Relaxed surfaces of AlSiNb2As2 (P-4m2)

Miller indices refer to the conventional cell with roughly a = 3.6 Å, c = 7.8 Å. A slab's termination, or an adsorbate's site, needn't be the most stable one. Unless it was free, the lattice is the bulk crystal's, which may come from another functional.

A (001) slab (2 Al, 4 As, 4 Nb and 2 Si atoms), relaxed in r2SCAN:
12
Lattice="3.544 0 0 0 3.544 0 0 0 28.9457" pbc="T T F"
As 0 1.772 7.462
Nb 1.772 0 8.392
Al 0 0 10.48
Si 1.772 1.772 10.487
Nb 0 1.772 12.57
As 1.772 0 13.553
As 0 1.772 15.392
Nb 1.772 0 16.376
Al 0 0 18.465
Si 1.772 1.772 18.459
Nb 0 1.772 20.554
As 1.772 0 21.484
